Relaxed structures: Fd-3m TiW(110) [bcc (110)] on Im-3m V(110)

2 cells of TiW(110) on 9 of V(110), with [1-12] along [1-15]; the film is strained by −0.4% and −0.4% in the plane and +0.5% along its normal. The learned potential PET-MAD placed the film on the substrate, for up to three pairs of terminations. DFT then relaxed up to 6 Å on each side of the interface, with the rest of the substrate held and the rest of the film rigid, and the same atoms of each slab alone.

The interface (24 Ti, 54 V and 24 W atoms), relaxed in r2SCAN+rVV10:
102
Lattice="-2.5798 -7.2968 0 7.7394 0 0 0 0 38.4" pbc="T T F"
V -1.717 -6.093 7.255
V 0.862 -6.093 7.255
V 3.442 -6.093 7.255
V 0.003 -3.66 7.255
V 2.582 -3.66 7.255
V 5.162 -3.66 7.255
V 1.722 -1.228 7.255
V 4.302 -1.228 7.255
V 6.882 -1.228 7.255
V -0.859 -4.874 9.22
V 1.721 -4.874 9.22
V 4.3 -4.874 9.22
V 0.861 -2.441 9.22
V 3.44 -2.441 9.22
V 6.02 -2.441 9.22
V 0.001 -0.009 9.22
V 2.58 -0.009 9.22
V 5.16 -0.009 9.22
V -1.721 -6.082 11.354
V 0.859 -6.082 11.354
V 3.439 -6.082 11.354
V -0.001 -3.65 11.354
V 2.579 -3.65 11.354
V 5.159 -3.65 11.354
V 1.719 -1.218 11.354
V 4.299 -1.218 11.354
V 6.879 -1.218 11.354
V 0.014 -7.293 13.446
V -0.836 -4.865 13.447
V 1.726 -4.88 13.434
V 4.32 -4.865 13.425
V 0.837 -2.43 13.448
V 3.421 -2.43 13.425
V 6.014 -2.415 13.434
V 5.16 0 13.42
V 7.727 -0.002 13.446
V 0.853 -6.133 15.542
V 3.481 -6.072 15.5
V 2.579 -3.678 15.522
V 5.163 -3.616 15.522
V 4.262 -1.222 15.499
V 6.889 -1.162 15.543
V -1.699 -6.069 15.559
V 0.002 -3.647 15.556
V 1.703 -1.226 15.559
V 2.584 -7.295 17.643
V 1.939 -4.994 17.601
V 4.623 -4.708 17.62
V 3.121 -2.587 17.62
V 5.804 -2.3 17.602
V -2.538 -7.184 17.654
V -0.6 -4.877 17.705
V 0.604 -2.418 17.706
V 2.544 -0.112 17.654
Ti 1.254 -6.698 19.89
W -1.407 -5.988 19.93
W 3.764 -5.072 19.907
Ti 1.292 -3.967 19.878
Ti 6.456 -3.331 19.879
W 3.984 -2.227 19.907
W 1.415 -1.31 19.93
Ti 6.494 -0.601 19.889
W 2.571 -5.919 22.131
Ti 5.159 -4.122 22.139
Ti 2.59 -3.177 22.139
W 5.178 -1.38 22.131
Ti 5.151 -6.855 22.153
W -0.002 -5.012 22.158
W 0.012 -2.287 22.158
Ti 2.598 -0.444 22.153
Ti 1.295 -6.831 24.384
W -1.294 -5.937 24.393
W 3.879 -5.01 24.378
Ti 1.299 -4.087 24.387
Ti 6.45 -3.212 24.387
W 3.87 -2.289 24.378
W 1.304 -1.362 24.393
Ti 6.455 -0.469 24.384
Ti 5.165 -6.842 26.631
W 2.585 -5.93 26.631
W 0.005 -5.018 26.631
Ti 5.165 -4.106 26.631
Ti 2.585 -3.194 26.631
W 0.005 -2.282 26.631
W 5.165 -1.37 26.631
Ti 2.585 -0.458 26.631
Ti 1.291 -6.844 28.859
W -1.292 -5.936 28.898
W 3.883 -5.012 28.898
Ti 1.298 -4.104 28.857
Ti 6.451 -3.195 28.859
W 3.867 -2.287 28.898
W 1.303 -1.364 28.898
Ti 6.457 -0.456 28.857
W 2.586 -5.939 30.964
W 0.011 -5.022 30.967
W 0.007 -2.29 30.964
W 5.171 -1.374 30.967
Ti 5.184 -4.1 31.149
Ti 2.604 -0.452 31.149
Ti 5.156 -6.854 31.15
Ti 2.576 -3.206 31.15

The strained slab of Fd-3m TiW(110) [bcc (110)] alone (24 Ti and 24 W atoms), relaxed in r2SCAN+rVV10:
48
Lattice="-2.5798 -7.2968 0 7.7394 0 0 0 0 25.6" pbc="T T F"
Ti 1.261 -6.87 7.147
Ti 1.332 -4.083 7.147
Ti 6.42 -3.222 7.147
Ti 6.492 -0.436 7.147
W -1.314 -5.955 7.395
W 3.907 -5 7.394
W 3.846 -2.307 7.395
W 1.327 -1.352 7.394
Ti 5.159 -6.851 9.443
W 2.578 -5.939 9.436
W 0.015 -5.015 9.436
Ti 5.173 -4.104 9.442
Ti 2.58 -3.202 9.443
W -0.002 -2.291 9.436
W 5.175 -1.367 9.436
Ti 2.594 -0.456 9.442
Ti 1.305 -6.84 11.675
W -1.286 -5.935 11.681
W 3.879 -5.019 11.681
Ti 1.288 -4.115 11.675
Ti 6.465 -3.191 11.675
W 3.874 -2.287 11.681
W 1.3 -1.371 11.681
Ti 6.447 -0.467 11.675
Ti 5.166 -6.846 13.923
W 2.586 -5.933 13.923
W 0.007 -5.021 13.923
Ti 5.166 -4.109 13.923
Ti 2.586 -3.197 13.923
W 0.007 -2.285 13.923
W 5.166 -1.373 13.923
Ti 2.586 -0.461 13.923
Ti 1.299 -4.107 16.149
Ti 6.459 -0.459 16.149
Ti 1.293 -6.847 16.151
W -1.291 -5.939 16.19
W 3.885 -5.016 16.19
Ti 6.452 -3.198 16.151
W 3.869 -2.29 16.19
W 1.305 -1.367 16.19
W 2.588 -5.942 18.256
W 0.013 -5.025 18.259
W 0.008 -2.293 18.256
W 5.172 -1.377 18.259
Ti 5.157 -6.857 18.442
Ti 5.185 -4.104 18.441
Ti 2.578 -3.209 18.442
Ti 2.605 -0.455 18.441
